Relaxed surfaces of Mg2CuZn3 (P4332)

Miller indices refer to the conventional cell with roughly a = 7.2 Å. A slab's termination, or an adsorbate's site, needn't be the most stable one. Unless it was free, the lattice is the bulk crystal's, which may come from another functional.

A (311) slab (16 Cu, 32 Mg and 48 Zn atoms), relaxed in r2SCAN with the first 50 atoms held:
96
Lattice="10.143 0 0 5.0715 16.8202 0 0 0 22.97" pbc="T T F"
Zn 5.063 1.548 6.101
Zn 12.699 9.967 6.104
Mg 2.558 5.393 6.745
Mg 7.603 5.353 6.773
Mg 5.059 13.793 6.761
Mg 10.134 13.815 6.783
Zn 12.683 12.281 6.88
Zn 11.408 16.373 6.936
Cu 5.076 3.741 7.022
Zn 10.121 3.737 6.968
Zn 6.353 8.036 6.956
Zn 11.43 8.009 6.982
Zn 8.804 8.056 7.039
Zn 7.614 12.142 6.967
Zn 14.005 16.412 6.986
Zn 6.323 16.453 6.963
Cu 3.76 8.06 7.069
Mg 5.093 10.668 7.126
Cu 8.933 16.456 7.084
Mg 2.544 2.279 7.165
Mg 7.612 2.29 7.155
Mg 10.122 10.692 7.195
Zn 5.032 6.08 7.899
Zn 10.139 6.104 8.033
Zn 7.654 14.508 7.968
Cu 12.678 14.508 8.009
Mg 5.049 1.536 8.869
Mg 10.143 1.543 8.908
Mg 7.63 9.946 8.869
Mg 12.679 9.912 8.888
Zn 2.56 0.036 9.133
Zn 3.804 4.162 9.133
Zn 6.363 4.198 9.113
Zn 11.387 12.651 9.133
Cu 8.875 4.205 9.154
Zn 11.387 4.169 9.174
Zn 5.024 8.41 9.154
Cu 10.143 8.41 9.154
Zn 6.363 12.622 9.194
Cu 8.875 12.615 9.154
Zn 13.947 12.658 9.174
Zn 12.703 16.784 9.174
Mg 2.536 6.908 9.419
Mg 7.63 6.874 9.439
Mg 5.049 15.284 9.439
Mg 10.143 15.277 9.4
Cu 2.536 2.294 10.235
Zn 7.655 2.294 10.235
Zn 10.119 10.697 10.194
Zn 5.048 10.711 10.276
Mg 10.12 6.124 10.99
Mg 7.608 14.495 11.026
Mg 12.706 14.535 11.023
Mg 5.072 6.123 11.066
Zn 1.252 0.412 11.313
Zn 3.808 0.412 11.343
Cu 8.874 0.401 11.339
Zn 2.544 4.55 11.349
Zn 7.613 4.612 11.315
Cu 3.789 8.784 11.305
Zn 8.877 8.767 11.316
Zn 11.444 8.78 11.277
Cu 5.055 12.994 11.334
Zn 10.139 13.006 11.321
Zn 6.36 0.402 11.354
Zn 6.302 8.777 11.363
Mg 5.041 3.044 11.537
Mg 12.702 11.435 11.549
Mg 10.146 3.038 11.607
Mg 7.608 11.485 11.64
Cu 7.603 6.897 12.437
Zn 5.032 15.305 12.437
Zn 2.58 6.897 12.498
Zn 10.145 15.339 12.575
Mg 2.555 2.296 13.318
Mg 7.61 2.307 13.304
Mg 5.037 10.724 13.301
Cu 8.8 13.401 13.318
Cu 5.078 0.851 13.448
Cu 3.858 4.949 13.386
Mg 10.125 10.764 13.38
Zn 6.412 13.37 13.426
Zn 10.142 0.841 13.518
Zn 6.328 5.043 13.525
Zn 8.934 5.008 13.473
Zn 11.392 4.958 13.521
Zn 7.611 9.208 13.544
Zn 13.921 13.379 13.488
Zn 12.686 9.173 13.558
Zn 11.381 13.403 13.582
Mg 5.088 7.596 13.687
Mg 10.094 7.618 13.701
Mg 7.635 15.999 13.734
Mg 12.681 16.076 13.687
Cu 12.658 11.437 14.186
Zn 5.069 3.045 14.347

A (311) slab with H added as an adsorbate (16 Cu, 1 H, 32 Mg and 48 Zn atoms), relaxed in r2SCAN with the first 50 atoms held:
97
Lattice="10.143 0 0 5.0715 16.8202 0 0 0 22.97" pbc="T T F"
Zn 5.063 1.548 6.101
Zn 12.699 9.967 6.104
Mg 2.558 5.393 6.745
Mg 7.603 5.353 6.773
Mg 5.059 13.793 6.761
Mg 10.134 13.815 6.783
Zn 12.683 12.281 6.88
Zn 11.408 16.373 6.936
Cu 5.076 3.741 7.022
Zn 10.121 3.737 6.968
Zn 6.353 8.036 6.956
Zn 11.43 8.009 6.982
Zn 8.804 8.056 7.039
Zn 7.614 12.142 6.967
Zn 14.005 16.412 6.986
Zn 6.323 16.453 6.963
Cu 3.76 8.06 7.069
Mg 5.093 10.668 7.126
Cu 8.933 16.456 7.084
Mg 2.544 2.279 7.165
Mg 7.612 2.29 7.155
Mg 10.122 10.692 7.195
Zn 5.032 6.08 7.899
Zn 10.139 6.104 8.033
Zn 7.654 14.508 7.968
Cu 12.678 14.508 8.009
Mg 5.049 1.536 8.869
Mg 10.143 1.543 8.908
Mg 7.63 9.946 8.869
Mg 12.679 9.912 8.888
Zn 2.56 0.036 9.133
Zn 3.804 4.162 9.133
Zn 6.363 4.198 9.113
Zn 11.387 12.651 9.133
Cu 8.875 4.205 9.154
Zn 11.387 4.169 9.174
Zn 5.024 8.41 9.154
Cu 10.143 8.41 9.154
Zn 6.363 12.622 9.194
Cu 8.875 12.615 9.154
Zn 13.947 12.658 9.174
Zn 12.703 16.784 9.174
Mg 2.536 6.908 9.419
Mg 7.63 6.874 9.439
Mg 5.049 15.284 9.439
Mg 10.143 15.277 9.4
Cu 2.536 2.294 10.235
Zn 7.655 2.294 10.235
Zn 10.119 10.697 10.194
Zn 5.048 10.711 10.276
Mg 10.119 6.122 10.98
Mg 7.601 14.505 11.008
Mg 12.709 14.542 11.012
Mg 5.067 6.119 11.058
Zn 1.231 0.394 11.249
Zn 6.356 0.406 11.343
Zn 2.539 4.551 11.336
Zn 7.614 4.614 11.307
Cu 3.79 8.772 11.299
Zn 8.873 8.757 11.302
Zn 11.443 8.773 11.266
Cu 5.046 12.992 11.323
Zn 10.137 13.009 11.315
Zn 3.779 0.422 11.379
Cu 8.882 0.425 11.373
Zn 6.306 8.779 11.353
Mg 5.053 3.048 11.534
Mg 12.701 11.435 11.539
Mg 10.14 3.045 11.58
Mg 7.614 11.486 11.634
Cu 7.598 6.895 12.435
Zn 5.041 15.292 12.388
Zn 2.582 6.893 12.485
Zn 10.143 15.344 12.571
Mg 2.558 2.304 13.319
Mg 7.607 2.312 13.292
Mg 5.039 10.729 13.285
Cu 8.797 13.411 13.308
Cu 5.091 0.862 13.438
Cu 3.857 4.942 13.375
Mg 10.121 10.758 13.352
Zn 6.409 13.387 13.415
Zn 10.072 0.816 13.516
Zn 6.328 5.044 13.524
Zn 8.929 5.013 13.474
Zn 11.384 4.96 13.494
Zn 7.613 9.207 13.53
Zn 12.696 9.171 13.545
Zn 13.923 13.38 13.477
Zn 11.385 13.402 13.562
Mg 5.093 7.597 13.685
Mg 10.087 7.607 13.694
Mg 7.61 16.004 13.736
Mg 12.675 16.076 13.688
Cu 12.659 11.436 14.167
H 1.373 0.896 14.399
Zn 5.067 3.049 14.351

A (311) slab with H added as an adsorbate (16 Cu, 1 H, 32 Mg and 48 Zn atoms), relaxed in r2SCAN with the first 50 atoms held:
97
Lattice="10.143 0 0 5.0715 16.8202 0 0 0 22.97" pbc="T T F"
Zn 5.063 1.548 6.101
Zn 12.699 9.967 6.104
Mg 2.558 5.393 6.745
Mg 7.603 5.353 6.773
Mg 5.059 13.793 6.761
Mg 10.134 13.815 6.783
Zn 12.683 12.281 6.88
Zn 11.408 16.373 6.936
Cu 5.076 3.741 7.022
Zn 10.121 3.737 6.968
Zn 6.353 8.036 6.956
Zn 11.43 8.009 6.982
Zn 8.804 8.056 7.039
Zn 7.614 12.142 6.967
Zn 14.005 16.412 6.986
Zn 6.323 16.453 6.963
Cu 3.76 8.06 7.069
Mg 5.093 10.668 7.126
Cu 8.933 16.456 7.084
Mg 2.544 2.279 7.165
Mg 7.612 2.29 7.155
Mg 10.122 10.692 7.195
Zn 5.032 6.08 7.899
Zn 10.139 6.104 8.033
Zn 7.654 14.508 7.968
Cu 12.678 14.508 8.009
Mg 5.049 1.536 8.869
Mg 10.143 1.543 8.908
Mg 7.63 9.946 8.869
Mg 12.679 9.912 8.888
Zn 2.56 0.036 9.133
Zn 3.804 4.162 9.133
Zn 6.363 4.198 9.113
Zn 11.387 12.651 9.133
Cu 8.875 4.205 9.154
Zn 11.387 4.169 9.174
Zn 5.024 8.41 9.154
Cu 10.143 8.41 9.154
Zn 6.363 12.622 9.194
Cu 8.875 12.615 9.154
Zn 13.947 12.658 9.174
Zn 12.703 16.784 9.174
Mg 2.536 6.908 9.419
Mg 7.63 6.874 9.439
Mg 5.049 15.284 9.439
Mg 10.143 15.277 9.4
Cu 2.536 2.294 10.235
Zn 7.655 2.294 10.235
Zn 10.119 10.697 10.194
Zn 5.048 10.711 10.276
Mg 10.119 6.125 10.98
Mg 7.601 14.497 10.991
Mg 12.708 14.54 11.029
Mg 5.07 6.124 11.051
Zn 1.247 0.413 11.291
Zn 3.816 0.416 11.322
Cu 8.882 0.398 11.331
Zn 2.54 4.55 11.343
Zn 7.612 4.613 11.308
Cu 3.79 8.785 11.308
Zn 6.306 8.777 11.349
Zn 8.875 8.765 11.307
Zn 11.442 8.774 11.266
Cu 5.061 13.001 11.34
Zn 10.112 13.003 11.342
Zn 6.371 0.402 11.352
Mg 5.044 3.049 11.531
Mg 10.147 3.039 11.601
Mg 12.699 11.441 11.554
Mg 7.612 11.474 11.611
Cu 7.604 6.898 12.426
Zn 5.056 15.303 12.428
Zn 2.584 6.898 12.484
Zn 10.159 15.337 12.521
Mg 2.554 2.315 13.303
Mg 7.613 2.307 13.289
Mg 5.025 10.707 13.294
Cu 8.79 13.423 13.346
Cu 5.069 0.853 13.433
Cu 3.867 4.957 13.37
Mg 10.116 10.764 13.376
Zn 6.359 13.298 13.418
Zn 10.147 0.835 13.511
Zn 6.332 5.044 13.517
Zn 8.929 5.018 13.472
Zn 11.383 4.973 13.501
Zn 7.604 9.211 13.533
Zn 13.915 13.391 13.518
Zn 12.678 9.175 13.555
Zn 11.383 13.415 13.588
Mg 5.094 7.589 13.679
Mg 10.092 7.616 13.697
Mg 7.651 16.041 13.702
Mg 12.693 16.078 13.685
Cu 12.648 11.439 14.186
Zn 5.068 3.047 14.335
H 7.655 13.897 14.452

A (311) slab with CH3 added as an adsorbate (1 C, 16 Cu, 3 H, 32 Mg and 48 Zn atoms), relaxed in r2SCAN with the first 50 atoms held:
100
Lattice="10.143 0 0 5.0715 16.8202 0 0 0 22.97" pbc="T T F"
Zn 5.063 1.548 6.101
Zn 12.699 9.967 6.104
Mg 2.558 5.393 6.745
Mg 7.603 5.353 6.773
Mg 5.059 13.793 6.761
Mg 10.134 13.815 6.783
Zn 12.683 12.281 6.88
Zn 11.408 16.373 6.936
Cu 5.076 3.741 7.022
Zn 10.121 3.737 6.968
Zn 6.353 8.036 6.956
Zn 11.43 8.009 6.982
Zn 8.804 8.056 7.039
Zn 7.614 12.142 6.967
Zn 14.005 16.412 6.986
Zn 6.323 16.453 6.963
Cu 3.76 8.06 7.069
Mg 5.093 10.668 7.126
Cu 8.933 16.456 7.084
Mg 2.544 2.279 7.165
Mg 7.612 2.29 7.155
Mg 10.122 10.692 7.195
Zn 5.032 6.08 7.899
Zn 10.139 6.104 8.033
Zn 7.654 14.508 7.968
Cu 12.678 14.508 8.009
Mg 5.049 1.536 8.869
Mg 10.143 1.543 8.908
Mg 7.63 9.946 8.869
Mg 12.679 9.912 8.888
Zn 2.56 0.036 9.133
Zn 3.804 4.162 9.133
Zn 6.363 4.198 9.113
Zn 11.387 12.651 9.133
Cu 8.875 4.205 9.154
Zn 11.387 4.169 9.174
Zn 5.024 8.41 9.154
Cu 10.143 8.41 9.154
Zn 6.363 12.622 9.194
Cu 8.875 12.615 9.154
Zn 13.947 12.658 9.174
Zn 12.703 16.784 9.174
Mg 2.536 6.908 9.419
Mg 7.63 6.874 9.439
Mg 5.049 15.284 9.439
Mg 10.143 15.277 9.4
Cu 2.536 2.294 10.235
Zn 7.655 2.294 10.235
Zn 10.119 10.697 10.194
Zn 5.048 10.711 10.276
Mg 10.119 6.12 10.982
Mg 7.595 14.501 11.007
Mg 12.698 14.534 10.998
Mg 5.074 6.13 11.053
Zn 1.237 0.417 11.315
Zn 6.35 0.397 11.331
Zn 2.548 4.577 11.317
Zn 7.619 4.618 11.305
Cu 3.791 8.779 11.304
Zn 8.875 8.76 11.303
Zn 11.444 8.776 11.265
Cu 5.036 12.979 11.314
Zn 10.126 13.004 11.317
Zn 3.787 0.414 11.362
Zn 6.309 8.78 11.35
Cu 8.871 0.45 11.465
Mg 5.077 3.063 11.512
Mg 12.7 11.438 11.541
Mg 10.141 3.03 11.609
Mg 7.604 11.483 11.634
Zn 5.017 15.267 12.344
Cu 7.606 6.895 12.436
Zn 2.579 6.897 12.488
Zn 10.115 15.338 12.569
Mg 2.622 2.371 13.172
Mg 7.597 2.3 13.277
Mg 5.036 10.728 13.286
Cu 8.774 13.407 13.307
Cu 5.078 0.864 13.426
Cu 3.874 4.958 13.36
Mg 10.119 10.757 13.355
Zn 6.388 13.378 13.409
Zn 11.387 4.948 13.487
Zn 6.337 5.042 13.52
Zn 8.934 5.006 13.474
Zn 7.61 9.209 13.529
Zn 12.69 9.174 13.547
Zn 13.915 13.387 13.484
Zn 10.162 0.746 13.591
Zn 11.375 13.399 13.552
Mg 5.095 7.595 13.676
Mg 10.094 7.607 13.692
Mg 7.558 15.994 13.72
Mg 12.628 16.055 13.657
Cu 12.653 11.439 14.169
Zn 5.067 3.05 14.334
C 1.034 0.592 15.372
H 2.104 0.365 15.538
H 0.933 1.577 15.833
H 5.546 16.699 15.98

A (311) slab with CH3 added as an adsorbate (1 C, 16 Cu, 3 H, 32 Mg and 48 Zn atoms), relaxed in r2SCAN with the first 50 atoms held:
100
Lattice="10.143 0 0 5.0715 16.8202 0 0 0 22.97" pbc="T T F"
Zn 5.067 3.045 6.099
Cu 12.659 11.44 6.261
Mg 7.629 16.007 6.733
Mg 5.097 7.6 6.786
Mg 10.092 7.625 6.761
Mg 12.684 16.074 6.783
Zn 6.335 5.037 6.947
Zn 7.612 9.215 6.942
Zn 12.685 9.18 6.915
Zn 11.377 13.398 6.898
Zn 10.136 0.847 6.966
Cu 5.074 0.855 7.023
Zn 8.936 4.999 6.993
Zn 11.397 4.957 6.956
Zn 6.409 13.361 7.042
Zn 13.926 13.377 6.983
Cu 3.86 4.951 7.081
Mg 10.113 10.767 7.089
Cu 8.794 13.402 7.141
Mg 2.546 2.302 7.152
Mg 7.619 2.308 7.165
Mg 5.05 10.724 7.171
Zn 10.137 15.339 7.893
Zn 2.582 6.902 7.974
Cu 7.607 6.894 8.027
Zn 5.035 15.304 8.036
Mg 10.143 3.045 8.908
Mg 5.049 3.051 8.869
Mg 7.607 11.496 8.888
Mg 12.701 11.461 8.869
Zn 3.804 0.425 9.133
Zn 6.363 0.389 9.113
Zn 2.56 4.551 9.133
Zn 6.316 8.756 9.133
Zn 1.244 0.418 9.174
Cu 8.875 0.382 9.154
Zn 7.631 4.623 9.174
Zn 8.875 8.749 9.174
Cu 3.804 8.792 9.154
Zn 11.435 8.785 9.194
Cu 5.071 12.997 9.154
Zn 10.095 12.997 9.154
Mg 5.071 6.13 9.4
Mg 10.12 6.123 9.439
Mg 7.607 14.499 9.419
Mg 12.701 14.533 9.439
Cu 2.536 2.294 10.235
Zn 7.655 2.294 10.235
Zn 5.048 10.711 10.194
Zn 10.119 10.697 10.276
Mg 2.528 6.9 11.037
Mg 7.636 6.874 11.008
Mg 5.065 15.275 10.975
Mg 10.151 15.289 11.033
Zn 2.558 0.064 11.333
Zn 3.803 4.169 11.335
Zn 6.356 4.211 11.35
Cu 8.871 4.208 11.339
Zn 11.387 4.158 11.296
Zn 5.041 8.375 11.298
Cu 10.14 8.412 11.335
Zn 6.374 12.617 11.294
Zn 11.407 12.636 11.328
Zn 13.953 12.648 11.333
Zn 12.708 16.779 11.308
Mg 5.045 1.549 11.531
Mg 12.657 9.897 11.488
Cu 8.883 12.563 11.462
Mg 10.145 1.546 11.6
Mg 7.637 9.966 11.622
Zn 10.133 6.105 12.435
Zn 7.671 14.553 12.394
Cu 12.691 14.51 12.459
Zn 5.033 6.083 12.558
Mg 5.02 10.6 13.187
Mg 10.148 10.693 13.242
Mg 2.555 2.282 13.293
Mg 7.608 2.303 13.291
Cu 5.078 3.746 13.437
Cu 3.745 8.048 13.37
Zn 8.802 8.055 13.44
Cu 8.945 16.452 13.373
Zn 10.131 3.741 13.502
Zn 6.359 8.045 13.491
Zn 11.43 8.007 13.481
Zn 6.345 16.436 13.497
Zn 11.412 16.383 13.513
Zn 14.031 16.399 13.469
Zn 7.582 12.219 13.574
Zn 12.685 12.279 13.593
Mg 10.179 13.846 13.643
Mg 2.559 5.396 13.718
Mg 7.596 5.369 13.69
Mg 5.121 13.8 13.696
Zn 5.063 1.551 14.335
Zn 12.704 9.967 14.327
C 6.594 12.406 15.37
H 5.528 12.645 15.542
H 6.694 11.428 15.847
H 7.162 13.127 15.961

A (311) slab (16 Cu, 32 Mg and 48 Zn atoms), relaxed in r2SCAN with the first 50 atoms held:
96
Lattice="10.143 0 0 5.0715 16.8202 0 0 0 22.97" pbc="T T F"
Zn 5.067 3.045 6.099
Cu 12.659 11.44 6.261
Mg 7.629 16.007 6.733
Mg 5.097 7.6 6.786
Mg 10.092 7.625 6.761
Mg 12.684 16.074 6.783
Zn 6.335 5.037 6.947
Zn 7.612 9.215 6.942
Zn 12.685 9.18 6.915
Zn 11.377 13.398 6.898
Zn 10.136 0.847 6.966
Cu 5.074 0.855 7.023
Zn 8.936 4.999 6.993
Zn 11.397 4.957 6.956
Zn 6.409 13.361 7.042
Zn 13.926 13.377 6.983
Cu 3.86 4.951 7.081
Mg 10.113 10.767 7.089
Cu 8.794 13.402 7.141
Mg 2.546 2.302 7.152
Mg 7.619 2.308 7.165
Mg 5.05 10.724 7.171
Zn 10.137 15.339 7.893
Zn 2.582 6.902 7.974
Cu 7.607 6.894 8.027
Zn 5.035 15.304 8.036
Mg 10.143 3.045 8.908
Mg 5.049 3.051 8.869
Mg 7.607 11.496 8.888
Mg 12.701 11.461 8.869
Zn 3.804 0.425 9.133
Zn 6.363 0.389 9.113
Zn 2.56 4.551 9.133
Zn 6.316 8.756 9.133
Zn 1.244 0.418 9.174
Cu 8.875 0.382 9.154
Zn 7.631 4.623 9.174
Zn 8.875 8.749 9.174
Cu 3.804 8.792 9.154
Zn 11.435 8.785 9.194
Cu 5.071 12.997 9.154
Zn 10.095 12.997 9.154
Mg 5.071 6.13 9.4
Mg 10.12 6.123 9.439
Mg 7.607 14.499 9.419
Mg 12.701 14.533 9.439
Cu 2.536 2.294 10.235
Zn 7.655 2.294 10.235
Zn 5.048 10.711 10.194
Zn 10.119 10.697 10.276
Mg 2.533 6.909 11.04
Mg 7.638 6.871 11.005
Mg 5.054 15.282 10.981
Mg 10.143 15.283 11.056
Zn 2.548 0.044 11.342
Zn 3.802 4.166 11.336
Zn 6.355 4.211 11.35
Cu 8.87 4.206 11.344
Zn 11.388 4.158 11.295
Zn 5.051 8.402 11.32
Cu 10.144 8.417 11.34
Zn 6.368 12.626 11.272
Cu 8.879 12.602 11.345
Zn 11.397 12.634 11.339
Zn 13.934 12.648 11.308
Zn 12.692 16.781 11.308
Mg 5.039 1.544 11.531
Mg 12.685 9.914 11.504
Mg 10.142 1.544 11.599
Mg 7.631 9.952 11.606
Zn 10.138 6.1 12.433
Zn 7.651 14.512 12.489
Cu 12.678 14.506 12.456
Zn 5.028 6.083 12.555
Mg 2.555 2.278 13.296
Mg 7.608 2.297 13.292
Mg 5.091 10.667 13.32
Mg 10.134 10.685 13.254
Cu 5.078 3.743 13.44
Zn 8.808 8.041 13.439
Cu 3.756 8.054 13.38
Cu 8.935 16.454 13.376
Zn 10.136 3.737 13.506
Zn 6.364 8.027 13.504
Zn 11.436 8.002 13.482
Zn 7.605 12.138 13.497
Zn 6.324 16.442 13.507
Zn 11.401 16.366 13.524
Zn 14.011 16.4 13.469
Zn 12.678 12.284 13.599
Mg 2.559 5.391 13.72
Mg 7.598 5.361 13.69
Mg 5.058 13.802 13.694
Mg 10.131 13.82 13.675
Zn 5.066 1.548 14.336
Zn 12.704 9.965 14.33
